Relaxed structures from a DFT study of an adlayer of CH3O on Si-terminated IrSi(011) (axes b < a < c)

They can include metastable forms and reference structures, such as a clean host or a free molecule. Learned potentials proposed many of the starting structures, and made any amorphous part.

A slab (C14H42Ir48O14Si48), relaxed in rev-vdW-DF2 with the first 48 atoms held:
166
Lattice="13.176 0 0 -5.5698 11.9409 0 0 0 25" pbc="T T F"
Si 6.923 2.416 6
Si -0.296 2.818 6
Si 2.237 5.401 6
Si 8.194 5.803 6
Si -2.449 8.386 6
Si 3.507 8.788 6
Si 6.04 11.371 6
Si -1.179 11.774 6
Ir 0.398 0.6 6.788
Ir 4.62 2.107 6.788
Ir 8.888 3.585 6.788
Ir -0.066 5.092 6.788
Ir 4.201 6.571 6.788
Ir 8.423 8.078 6.788
Ir -0.485 9.556 6.788
Ir 3.737 11.063 6.788
Ir 6.696 0.194 7.05
Ir 10.963 1.672 7.05
Ir 2.009 3.179 7.05
Ir 6.277 4.657 7.05
Ir -2.677 6.164 7.05
Ir 1.59 7.643 7.05
Ir 5.812 9.15 7.05
Ir -3.096 10.628 7.05
Si 2.703 0.961 7.837
Si 8.66 1.364 7.837
Si 11.193 3.947 7.837
Si 3.973 4.349 7.837
Si 6.506 6.932 7.837
Si -0.713 7.334 7.837
Si 1.82 9.917 7.837
Si 7.777 10.319 7.837
Si 12.434 0.724 8.916
Si 5.215 1.126 8.916
Si 7.747 3.709 8.916
Si 0.528 4.111 8.916
Si 3.061 6.694 8.916
Si 9.018 7.096 8.916
Si -1.625 9.68 8.916
Si 4.331 10.082 8.916
Ir 10.131 0.415 9.704
Ir 1.222 1.894 9.704
Ir 5.444 3.401 9.704
Ir 9.712 4.879 9.704
Ir 0.758 6.386 9.704
Ir 5.025 7.864 9.704
Ir -3.929 9.371 9.704
Ir 0.339 10.849 9.704
Ir 7.479 1.469 9.923
Ir 11.79 2.931 9.914
Ir 2.807 4.461 9.929
Ir -1.891 7.45 9.867
Ir 6.615 10.448 9.893
Ir 3.332 0.009 9.959
Ir 7.126 5.961 9.986
Ir 2.45 8.993 9.986
Si -1.186 5.235 10.622
Si 0.108 8.614 10.633
Si 3.523 2.31 10.723
Si 9.484 2.621 10.704
Si 4.829 5.61 10.684
Si 7.326 8.26 10.689
Si -4.572 11.585 10.658
Si 2.617 11.273 10.771
Si -0.83 10.872 11.82
Si 5.151 11.327 11.835
Si 0.091 1.938 11.87
Si 6.077 2.252 11.917
Si 8.444 4.855 11.873
Si 1.36 5.303 11.873
Si 3.816 8.01 11.872
Si -3.412 8.277 11.882
Ir -3.148 10.566 12.309
Ir -2.645 6.045 12.353
Ir 1.414 7.552 12.369
Ir 5.897 9.049 12.425
Ir 10.927 1.687 12.539
Ir 2.132 3.151 12.499
Ir 6.074 4.583 12.535
Ir 4.015 1.04 12.612
Ir -0.585 4.157 12.602
Ir 3.614 5.792 12.632
Ir 7.869 7.017 12.624
Ir -1.107 8.644 12.636
Ir 1.119 11.865 12.561
Ir 8.376 2.724 12.72
Ir 3.301 10.202 12.713
Ir 7.485 11.633 12.713
Si 10.315 3.924 13.539
Si -0.523 6.419 13.515
Si 5.581 6.892 13.57
Si 1.869 0.398 13.905
Si 4.247 3.739 13.887
Si 0.499 9.935 13.918
O 1.792 8.698 14.212
Si 7.25 9.679 14.187
O 1.653 2.067 14.439
O 4.386 2.084 14.437
O 8.221 8.31 14.536
O 4.002 11.232 14.546
Si 10.026 0.968 14.56
H -0.072 3.2 14.724
H -2.949 7.903 14.881
H 6.154 1.158 15.016
O 8.517 1.627 14.991
C 0.492 2.39 15.223
O 10.323 4.007 15.221
O -0.467 6.521 15.189
O 5.554 7.101 15.238
H -0.174 1.522 15.301
O 3.963 4.473 15.372
H 8.836 5.474 15.396
H 1.658 7.033 15.44
H 3.268 7.794 15.356
C 2.188 7.983 15.409
C -3.797 8.377 15.395
O -3.306 11.635 15.386
C 5.204 1.497 15.456
O 0.156 10.355 15.496
H -3.548 9.427 15.595
H 6.421 5.252 15.713
O 6.923 10.32 15.671
H 0.911 5.074 15.796
H 3.998 9.637 15.843
C 3.616 10.662 15.811
H 4.667 0.627 15.855
O 10.977 0.966 15.913
C 9.749 5.121 15.904
H 2.522 10.689 15.915
H 7.451 3.066 16
H -2.708 5.95 15.951
C -0.036 5.535 16.117
H -0.759 8.568 16.133
H 5.378 2.244 16.241
C 8.15 2.247 16.22
H 0.82 2.736 16.215
H -0.791 4.741 16.226
C 6.176 6.225 16.17
H 9.158 7.84 16.331
H 1.932 8.584 16.292
C -0.654 9.626 16.419
H 3.018 2.962 16.467
H 7.106 6.688 16.544
H -1.652 10.087 16.464
C 3.466 3.959 16.59
H 4.086 11.234 16.621
C 1.917 0.084 16.703
H 9.018 2.666 16.734
H 0.824 0.077 16.847
H 7.653 1.51 16.877
H 9.487 4.806 16.928
H 6.034 8.849 16.856
C 6.725 9.701 16.934
H 2.31 1.084 16.951
H 11.196 2.7 17.044
H 2.702 4.647 16.988
H 5.492 6.059 17.017
C 11.176 1.603 17.15
H 0.118 6.03 17.091
H 4.281 3.893 17.335
H 7.68 9.354 17.363
H -0.183 9.689 17.415
H -3.205 11.302 17.406
H 12.145 1.271 17.558
H 6.293 10.455 17.612
H 10.391 1.326 17.878

A slab (C14H42Ir48O14Si48), relaxed in rev-vdW-DF2 with the first 48 atoms held:
166
Lattice="13.176 0 0 -5.5698 11.9409 0 0 0 25" pbc="T T F"
Si 6.923 2.416 6
Si -0.296 2.818 6
Si 2.237 5.401 6
Si 8.194 5.803 6
Si -2.449 8.386 6
Si 3.507 8.788 6
Si 6.04 11.371 6
Si -1.179 11.774 6
Ir 0.398 0.6 6.788
Ir 4.62 2.107 6.788
Ir 8.888 3.585 6.788
Ir -0.066 5.092 6.788
Ir 4.201 6.571 6.788
Ir 8.423 8.078 6.788
Ir -0.485 9.556 6.788
Ir 3.737 11.063 6.788
Ir 6.696 0.194 7.05
Ir 10.963 1.672 7.05
Ir 2.009 3.179 7.05
Ir 6.277 4.657 7.05
Ir -2.677 6.164 7.05
Ir 1.59 7.643 7.05
Ir 5.812 9.15 7.05
Ir -3.096 10.628 7.05
Si 2.703 0.961 7.837
Si 8.66 1.364 7.837
Si 11.193 3.947 7.837
Si 3.973 4.349 7.837
Si 6.506 6.932 7.837
Si -0.713 7.334 7.837
Si 1.82 9.917 7.837
Si 7.777 10.319 7.837
Si 12.434 0.724 8.916
Si 5.215 1.126 8.916
Si 7.747 3.709 8.916
Si 0.528 4.111 8.916
Si 3.061 6.694 8.916
Si 9.018 7.096 8.916
Si -1.625 9.68 8.916
Si 4.331 10.082 8.916
Ir 10.131 0.415 9.704
Ir 1.222 1.894 9.704
Ir 5.444 3.401 9.704
Ir 9.712 4.879 9.704
Ir 0.758 6.386 9.704
Ir 5.025 7.864 9.704
Ir -3.929 9.371 9.704
Ir 0.339 10.849 9.704
Ir 7.478 1.467 9.915
Ir 11.792 2.932 9.911
Ir 2.806 4.458 9.935
Ir -1.89 7.45 9.865
Ir 6.615 10.447 9.893
Ir 3.329 0.017 9.965
Ir 7.128 5.962 9.98
Ir 2.448 8.989 9.99
Si -1.182 5.233 10.624
Si 0.109 8.612 10.642
Si 3.526 2.305 10.746
Si 9.482 2.625 10.69
Si 4.83 5.611 10.671
Si 7.324 8.259 10.687
Si -4.573 11.585 10.664
Si 2.622 11.271 10.757
Si -0.852 10.881 11.813
Si 5.143 11.312 11.83
Si 0.101 1.936 11.877
Si 6.079 2.253 11.907
Si 8.448 4.845 11.866
Si 1.355 5.304 11.878
Si 3.802 8.004 11.88
Si -3.418 8.286 11.881
Ir -2.646 6.052 12.338
Ir -3.16 10.577 12.33
Ir 1.398 7.552 12.395
Ir 5.893 9.035 12.427
Ir 10.937 1.678 12.51
Ir 2.14 3.148 12.52
Ir 6.074 4.587 12.508
Ir 1.112 11.866 12.527
Ir -0.587 4.157 12.613
Ir 3.606 5.781 12.618
Ir 7.863 7.007 12.617
Ir -1.116 8.653 12.635
Ir 4.039 1.048 12.652
Ir 8.377 2.708 12.705
Ir 3.29 10.198 12.703
Ir 7.465 11.625 12.715
Si 10.316 3.914 13.514
Si -0.541 6.412 13.534
Si 5.566 6.874 13.567
Si 1.815 0.379 13.941
Si 4.274 3.724 13.879
Si 0.464 9.98 13.91
O 1.758 8.778 14.239
Si 7.274 9.64 14.175
O 1.661 2.07 14.45
O 4.69 2.094 14.43
Si 10.045 0.956 14.52
O 8.233 8.253 14.52
O 3.983 11.235 14.536
H 0.159 3.45 14.841
O 8.596 1.748 14.908
H -2.985 7.656 14.861
O 10.296 4.059 15.182
H 8.836 5.553 15.244
O -0.508 6.607 15.193
O 5.498 7.046 15.24
H -0.254 1.764 15.271
C 0.553 2.509 15.267
H 2.105 5.095 15.289
H 6.946 0.564 15.378
O 4.013 4.264 15.441
H 3.104 7.744 15.407
C -3.767 8.245 15.361
O -3.492 11.584 15.434
C 2.065 8.088 15.472
H -3.41 9.274 15.505
O 0.084 10.45 15.468
H 1.384 7.244 15.577
H 4.224 9.494 15.607
H 6.392 5.204 15.686
O 6.896 10.222 15.671
H 4.629 0.56 15.794
C 7.612 1.305 15.844
C 4.401 1.631 15.767
C 9.218 4.708 15.842
C 3.861 10.514 15.773
O 10.956 1.006 15.911
H 3.354 1.821 16.015
H 8.386 4.004 16.008
C 2.896 4.882 16.03
H 7.028 2.187 16.142
H -1.022 4.786 16.088
H -0.939 8.715 16.072
H 2.81 10.515 16.09
C 6.161 6.173 16.152
H 0.922 2.699 16.288
C -0.623 5.777 16.337
H 9.154 7.777 16.325
H 1.931 8.771 16.32
C -0.716 9.736 16.414
H 5.037 2.186 16.469
H 3.203 5.831 16.5
H 7.099 6.642 16.496
H 4.487 11 16.53
H -1.659 10.283 16.567
H 0.496 0.119 16.717
H 8.085 0.87 16.74
C -3.986 11.893 16.727
H 2.479 4.224 16.814
H 9.579 5.086 16.813
H 0.361 5.678 16.83
H 6.02 8.784 16.898
C 6.779 9.579 16.931
H 5.507 6.001 17.021
H -1.312 6.266 17.048
C 10.766 1.744 17.103
H 9.867 2.375 17.069
H 2.086 0.838 17.154
H 11.636 2.401 17.274
H 7.737 9.146 17.259
H -0.169 9.685 17.371
H -3.769 11.036 17.387
H 6.476 10.339 17.669
H 10.684 1.045 17.955

A slab (C16H48Ir48O16Si48), relaxed in rev-vdW-DF2 with the first 48 atoms held:
176
Lattice="13.176 0 0 -5.5698 11.9409 0 0 0 25" pbc="T T F"
Si 6.923 2.416 6
Si -0.296 2.818 6
Si 2.237 5.401 6
Si 8.194 5.803 6
Si -2.449 8.386 6
Si 3.507 8.788 6
Si 6.04 11.371 6
Si -1.179 11.774 6
Ir 0.398 0.6 6.788
Ir 4.62 2.107 6.788
Ir 8.888 3.585 6.788
Ir -0.066 5.092 6.788
Ir 4.201 6.571 6.788
Ir 8.423 8.078 6.788
Ir -0.485 9.556 6.788
Ir 3.737 11.063 6.788
Ir 6.696 0.194 7.05
Ir 10.963 1.672 7.05
Ir 2.009 3.179 7.05
Ir 6.277 4.657 7.05
Ir -2.677 6.164 7.05
Ir 1.59 7.643 7.05
Ir 5.812 9.15 7.05
Ir -3.096 10.628 7.05
Si 2.703 0.961 7.837
Si 8.66 1.364 7.837
Si 11.193 3.947 7.837
Si 3.973 4.349 7.837
Si 6.506 6.932 7.837
Si -0.713 7.334 7.837
Si 1.82 9.917 7.837
Si 7.777 10.319 7.837
Si 12.434 0.724 8.916
Si 5.215 1.126 8.916
Si 7.747 3.709 8.916
Si 0.528 4.111 8.916
Si 3.061 6.694 8.916
Si 9.018 7.096 8.916
Si -1.625 9.68 8.916
Si 4.331 10.082 8.916
Ir 10.131 0.415 9.704
Ir 1.222 1.894 9.704
Ir 5.444 3.401 9.704
Ir 9.712 4.879 9.704
Ir 0.758 6.386 9.704
Ir 5.025 7.864 9.704
Ir -3.929 9.371 9.704
Ir 0.339 10.849 9.704
Ir 7.477 1.449 9.917
Ir 2.803 4.473 9.879
Ir -1.857 7.476 9.93
Ir 6.606 10.425 9.895
Ir -1.378 2.952 9.984
Ir 7.117 5.942 9.982
Ir 2.445 8.972 10.024
Ir -2.267 11.902 9.961
Si 3.523 2.277 10.648
Si -1.173 5.252 10.648
Si 9.469 2.617 10.672
Si 4.795 5.634 10.676
Si 7.289 8.253 10.679
Si 0.145 8.617 10.723
Si 2.654 11.257 10.735
Si -4.574 11.561 10.69
Si 0.026 1.869 11.848
Si 8.449 4.847 11.816
Si 1.306 5.235 11.843
Si -3.44 8.209 11.785
Si -0.947 10.782 11.803
Si 5.141 11.241 11.822
Si 6.054 2.138 11.884
Si 3.767 7.979 11.851
Ir 2.119 3.026 12.389
Ir 5.962 4.383 12.405
Ir -2.56 5.957 12.422
Ir 1.066 11.8 12.433
Ir 4.016 0.966 12.547
Ir 10.813 1.633 12.498
Ir 1.26 7.429 12.485
Ir 5.962 8.958 12.541
Ir -3.365 10.525 12.526
Ir -0.605 3.977 12.573
Ir 3.578 5.787 12.647
Ir 7.936 7.014 12.557
Ir -1.288 8.598 12.609
Ir 8.325 2.728 12.665
Ir 3.309 10.147 12.673
Ir 7.343 11.651 12.662
Si 1.755 0.857 13.58
Si 10.269 3.872 13.576
Si 4.046 3.608 13.795
Si -0.627 6.531 13.872
Si 5.262 7.027 13.883
Si 7.935 9.564 13.909
O 6.466 5.722 14.094
O 1.801 8.931 14.238
Si 0.921 10.439 14.31
O 4.39 2.009 14.416
Si 9.887 0.95 14.507
O -0.244 4.913 14.501
O 8.267 7.905 14.47
O -0.624 9.706 14.52
O 3.914 11.195 14.515
H 6.28 1.229 14.768
H 1.793 5.209 14.894
H -2.533 10.393 14.889
H -2.892 8.109 14.977
O 8.452 1.595 15.094
H 7.85 4.603 15.125
H 2.731 7.342 15.116
O 1.78 1.23 15.208
H -0.656 2.062 15.226
H 1.146 3.575 15.234
O 9.991 4.025 15.205
H 9.593 6.482 15.164
C 5.496 1.781 15.293
O 4.012 4.367 15.323
C 0.932 4.65 15.284
C 7.002 5.26 15.348
C 9.395 7.554 15.288
O -0.811 7.239 15.394
C 2.091 8.172 15.43
H 4.348 9.365 15.352
C -1.583 10.24 15.43
O 5.142 7.489 15.486
O 7.88 10.233 15.466
H 5.899 2.743 15.628
C 4.482 10.418 15.585
H 5.554 10.616 15.648
H 12.748 0.377 15.742
H 1.154 7.782 15.834
O 1.284 11.006 15.831
H -1.239 11.207 15.811
O 10.804 1.082 15.885
H 6.214 4.718 15.887
H 7.33 6.127 15.935
C 12.198 1.301 15.954
H 5.137 1.21 16.164
H 2.604 8.799 16.165
H -1.446 4.081 16.344
H 0.733 4.95 16.325
H 9.144 7.78 16.336
H -1.733 9.54 16.268
C 2.057 0.582 16.434
H 3.081 2.847 16.42
H -3.757 11.455 16.398
C 8.18 1.819 16.476
C 10.639 4.04 16.456
H 3.99 10.689 16.534
H 7.995 2.891 16.647
C 3.613 3.795 16.562
H 3.767 6.415 16.638
H 6.961 8.707 16.572
H 3.12 0.711 16.701
C 4.69 7.002 16.732
C 7.506 9.654 16.706
H 7.296 1.24 16.771
C -0.937 6.931 16.756
H -0.739 1.652 16.973
H 10.384 3.134 17.021
H 10.293 4.921 17.021
H -0.864 5.859 16.975
H 9.025 1.503 17.102
H 2.946 4.498 17.088
H -1.911 7.287 17.137
C 0.96 10.575 17.138
H 1.453 1.056 17.224
H 4.494 3.621 17.208
H 5.451 6.368 17.215
H 0.423 9.614 17.155
H -0.147 7.449 17.335
H 8.404 9.479 17.328
H 6.859 10.362 17.253
H 4.498 7.87 17.388
H 0.325 11.331 17.636
H 1.886 10.468 17.728

A slab (C16H48Ir48O16Si48), relaxed in rev-vdW-DF2 with the first 48 atoms held:
176
Lattice="13.176 0 0 -5.5698 11.9409 0 0 0 25" pbc="T T F"
Si 6.923 2.416 6
Si -0.296 2.818 6
Si 2.237 5.401 6
Si 8.194 5.803 6
Si -2.449 8.386 6
Si 3.507 8.788 6
Si 6.04 11.371 6
Si -1.179 11.774 6
Ir 0.398 0.6 6.788
Ir 4.62 2.107 6.788
Ir 8.888 3.585 6.788
Ir -0.066 5.092 6.788
Ir 4.201 6.571 6.788
Ir 8.423 8.078 6.788
Ir -0.485 9.556 6.788
Ir 3.737 11.063 6.788
Ir 6.696 0.194 7.05
Ir 10.963 1.672 7.05
Ir 2.009 3.179 7.05
Ir 6.277 4.657 7.05
Ir -2.677 6.164 7.05
Ir 1.59 7.643 7.05
Ir 5.812 9.15 7.05
Ir -3.096 10.628 7.05
Si 2.703 0.961 7.837
Si 8.66 1.364 7.837
Si 11.193 3.947 7.837
Si 3.973 4.349 7.837
Si 6.506 6.932 7.837
Si -0.713 7.334 7.837
Si 1.82 9.917 7.837
Si 7.777 10.319 7.837
Si 12.434 0.724 8.916
Si 5.215 1.126 8.916
Si 7.747 3.709 8.916
Si 0.528 4.111 8.916
Si 3.061 6.694 8.916
Si 9.018 7.096 8.916
Si -1.625 9.68 8.916
Si 4.331 10.082 8.916
Ir 10.131 0.415 9.704
Ir 1.222 1.894 9.704
Ir 5.444 3.401 9.704
Ir 9.712 4.879 9.704
Ir 0.758 6.386 9.704
Ir 5.025 7.864 9.704
Ir -3.929 9.371 9.704
Ir 0.339 10.849 9.704
Ir 7.477 1.45 9.926
Ir 11.781 2.921 9.905
Ir 2.813 4.474 9.942
Ir -1.851 7.467 9.932
Ir 6.616 10.446 9.91
Ir 7.12 5.943 9.988
Ir 2.456 8.993 9.982
Ir -2.273 11.906 9.958
Si -1.166 5.212 10.62
Si 3.505 2.282 10.695
Si 9.487 2.604 10.69
Si 4.818 5.64 10.673
Si 7.288 8.264 10.682
Si 0.135 8.635 10.685
Si -4.575 11.582 10.713
Si 2.664 11.263 10.752
Si 0.054 1.939 11.845
Si 8.431 4.824 11.817
Si 3.85 8.045 11.841
Si -3.423 8.187 11.778
Si -0.954 10.775 11.82
Si 5.177 11.298 11.844
Si 6.041 2.128 11.903
Si 1.359 5.33 11.874
Ir 5.988 4.386 12.415
Ir -2.627 5.951 12.355
Ir 1.405 7.568 12.392
Ir 10.893 1.704 12.539
Ir 2.109 3.158 12.463
Ir 7.932 7.012 12.546
Ir -3.334 10.462 12.473
Ir 1.044 11.797 12.45
Ir 3.934 0.961 12.577
Ir -0.575 4.148 12.621
Ir -1.243 8.539 12.626
Ir 6.01 9.011 12.567
Ir 8.338 2.704 12.679
Ir 3.643 5.846 12.651
Ir 3.337 10.194 12.696
Ir 7.422 11.702 12.725
Si -0.434 6.398 13.515
Si 10.28 3.893 13.552
Si 4.124 3.678 13.803
Si 1.863 0.491 13.919
Si 5.302 7.071 13.893
Si 7.961 9.543 13.938
O 6.487 5.753 14.118
O 1.869 9.004 14.237
Si 0.88 10.445 14.335
O 4.325 2.049 14.394
O 1.604 2.168 14.409
Si 9.957 0.992 14.549
O 8.34 7.879 14.464
O -0.609 9.585 14.539
O 3.952 11.251 14.552
H -0.094 3.318 14.756
H -2.778 7.661 14.75
H 6.22 1.35 14.883
O 8.48 1.639 15.055
C 0.46 2.473 15.216
O 9.991 4.006 15.196
H 7.857 4.63 15.154
O -0.287 6.462 15.201
H 2.549 7.32 15.176
C 9.452 7.426 15.25
H -0.226 1.62 15.268
O 3.961 4.407 15.331
H 1.427 5.256 15.3
H 9.369 6.34 15.339
H 4.484 9.391 15.262
C 5.262 1.58 15.363
C 6.979 5.25 15.369
H -2.465 9.715 15.416
O -3.197 11.877 15.417
O 5.125 7.51 15.496
C 2.069 8.264 15.454
O 7.757 10.161 15.501
C 4.539 10.431 15.575
C -1.423 9.572 15.718
H 5.595 10.69 15.69
H 4.834 0.673 15.812
H 6.186 4.655 15.845
O 1.239 11.029 15.846
O 10.979 1.154 15.86
C 0.621 5.653 15.94
H 1.089 8.069 15.901
H 7.255 6.094 16.015
H 5.395 2.349 16.135
H -1.947 5.395 16.138
H 2.704 8.829 16.142
H 0.803 2.767 16.221
H 9.412 7.899 16.241
H -1.282 8.615 16.246
H 7.446 2.862 16.344
C 10.734 4.431 16.317
C 8.191 2.059 16.381
H 3.108 2.816 16.384
H 0.092 4.815 16.41
H -1.15 10.415 16.363
C 3.483 3.835 16.538
H 7.142 8.439 16.527
H 3.99 10.578 16.52
H -1.688 3.672 16.586
H 3.741 6.433 16.63
C 1.983 0.203 16.741
H 1.071 6.257 16.746
C 4.666 7.012 16.735
C 7.508 9.46 16.707
H 0.889 0.165 16.863
H 9.081 2.452 16.886
H 2.666 4.453 16.945
H 7.774 1.219 16.961
H 2.346 1.185 17.092
C 10.987 0.884 17.245
H 10.037 4.538 17.168
H 5.422 6.368 17.214
C 1.13 10.708 17.214
H 4.29 3.813 17.294
H 8.424 9.424 17.325
H 6.739 9.997 17.288
H 4.479 7.874 17.4
H 0.759 9.688 17.4
H -3.143 11.37 17.394
H 11.818 0.198 17.481
H 10.052 0.428 17.609
H 2.121 10.803 17.692
H 0.446 11.421 17.712
H 11.149 1.821 17.805

A slab (C16H48Ir48O16Si48), relaxed in rev-vdW-DF2 with the first 48 atoms held:
176
Lattice="13.176 0 0 -5.5698 11.9409 0 0 0 25" pbc="T T F"
Si 6.923 2.416 6
Si -0.296 2.818 6
Si 2.237 5.401 6
Si 8.194 5.803 6
Si -2.449 8.386 6
Si 3.507 8.788 6
Si 6.04 11.371 6
Si -1.179 11.774 6
Ir 0.398 0.6 6.788
Ir 4.62 2.107 6.788
Ir 8.888 3.585 6.788
Ir -0.066 5.092 6.788
Ir 4.201 6.571 6.788
Ir 8.423 8.078 6.788
Ir -0.485 9.556 6.788
Ir 3.737 11.063 6.788
Ir 6.696 0.194 7.05
Ir 10.963 1.672 7.05
Ir 2.009 3.179 7.05
Ir 6.277 4.657 7.05
Ir -2.677 6.164 7.05
Ir 1.59 7.643 7.05
Ir 5.812 9.15 7.05
Ir -3.096 10.628 7.05
Si 2.703 0.961 7.837
Si 8.66 1.364 7.837
Si 11.193 3.947 7.837
Si 3.973 4.349 7.837
Si 6.506 6.932 7.837
Si -0.713 7.334 7.837
Si 1.82 9.917 7.837
Si 7.777 10.319 7.837
Si 12.434 0.724 8.916
Si 5.215 1.126 8.916
Si 7.747 3.709 8.916
Si 0.528 4.111 8.916
Si 3.061 6.694 8.916
Si 9.018 7.096 8.916
Si -1.625 9.68 8.916
Si 4.331 10.082 8.916
Ir 10.131 0.415 9.704
Ir 1.222 1.894 9.704
Ir 5.444 3.401 9.704
Ir 9.712 4.879 9.704
Ir 0.758 6.386 9.704
Ir 5.025 7.864 9.704
Ir -3.929 9.371 9.704
Ir 0.339 10.849 9.704
Ir 7.477 1.45 9.926
Ir 11.781 2.921 9.905
Ir 2.813 4.474 9.941
Ir -1.851 7.467 9.932
Ir 6.616 10.446 9.91
Ir 7.12 5.943 9.987
Ir 2.456 8.993 9.982
Ir -2.273 11.906 9.958
Si -1.166 5.212 10.62
Si 3.505 2.282 10.695
Si 9.486 2.605 10.69
Si 4.818 5.64 10.673
Si 7.287 8.264 10.683
Si 0.136 8.635 10.685
Si -4.575 11.582 10.714
Si 2.665 11.263 10.752
Si 0.054 1.939 11.846
Si 8.431 4.824 11.817
Si 3.85 8.046 11.84
Si -3.423 8.188 11.778
Si -0.954 10.775 11.82
Si 5.178 11.298 11.845
Si 6.041 2.129 11.903
Si 1.36 5.33 11.874
Ir 5.989 4.386 12.414
Ir -2.626 5.951 12.355
Ir 1.406 7.567 12.392
Ir 1.044 11.798 12.449
Ir 10.892 1.703 12.539
Ir 2.11 3.158 12.463
Ir 7.934 7.012 12.547
Ir -3.334 10.462 12.473
Ir 3.935 0.961 12.577
Ir -0.575 4.148 12.621
Ir -1.242 8.54 12.626
Ir 6.011 9.011 12.569
Ir 8.338 2.705 12.679
Ir 3.644 5.847 12.651
Ir 3.337 10.195 12.696
Ir 7.422 11.703 12.726
Si -0.432 6.398 13.515
Si 10.281 3.894 13.553
Si 4.124 3.678 13.803
Si 1.865 0.49 13.92
Si 5.303 7.071 13.893
Si 7.965 9.541 13.938
O 6.487 5.753 14.117
O 1.869 9.007 14.235
Si 0.879 10.448 14.335
O 4.326 2.05 14.394
O 1.607 2.169 14.408
Si 9.955 0.994 14.548
O 8.342 7.877 14.464
O -0.609 9.587 14.539
O 3.949 11.252 14.554
H -0.089 3.321 14.756
H -2.775 7.66 14.75
H 6.222 1.351 14.882
O 8.479 1.642 15.055
C 0.462 2.474 15.215
O 9.992 4.008 15.196
H 7.857 4.629 15.153
O -0.284 6.464 15.201
H 2.554 7.327 15.174
C 9.455 7.424 15.249
H -0.225 1.622 15.266
O 3.96 4.406 15.331
H 1.433 5.261 15.299
H 9.373 6.338 15.34
H 4.495 9.393 15.258
C 5.264 1.582 15.362
C 6.98 5.25 15.369
H -2.465 9.714 15.417
O -3.192 11.879 15.417
O 5.127 7.51 15.496
C 2.074 8.27 15.452
O 7.764 10.159 15.502
C 4.551 10.434 15.569
C -1.422 9.573 15.718
H 5.608 10.694 15.671
H 4.836 0.675 15.812
H 6.187 4.657 15.845
O 1.239 11.032 15.845
O 10.978 1.158 15.857
C 0.626 5.657 15.939
H 1.096 8.074 15.903
H 7.256 6.095 16.014
H 5.397 2.351 16.133
H -1.941 5.394 16.137
H 2.711 8.837 16.137
H 0.806 2.766 16.221
H 9.415 7.897 16.241
H -1.278 8.616 16.247
H 7.447 2.866 16.345
C 10.74 4.429 16.316
C 8.191 2.063 16.381
H 3.11 2.813 16.384
H 0.1 4.818 16.41
H -1.151 10.416 16.363
C 3.484 3.833 16.538
H 7.144 8.436 16.524
H 4.014 10.579 16.521
H -1.682 3.669 16.58
H 3.74 6.434 16.627
C 1.984 0.2 16.741
H 1.075 6.262 16.744
C 4.666 7.012 16.733
C 7.509 9.457 16.706
H 0.89 0.163 16.86
H 9.081 2.454 16.886
H 2.667 4.45 16.945
H 7.774 1.223 16.961
H 2.348 1.181 17.097
C 10.99 0.883 17.241
H 10.046 4.535 17.169
H 5.42 6.367 17.214
C 1.131 10.711 17.213
H 4.292 3.811 17.293
H 8.422 9.419 17.328
H 6.738 9.994 17.284
H 4.479 7.874 17.399
H 0.758 9.691 17.399
H -3.145 11.365 17.393
H 11.812 0.184 17.471
H 10.05 0.442 17.61
H 2.123 10.804 17.689
H 0.449 11.424 17.712
H 11.169 1.817 17.802
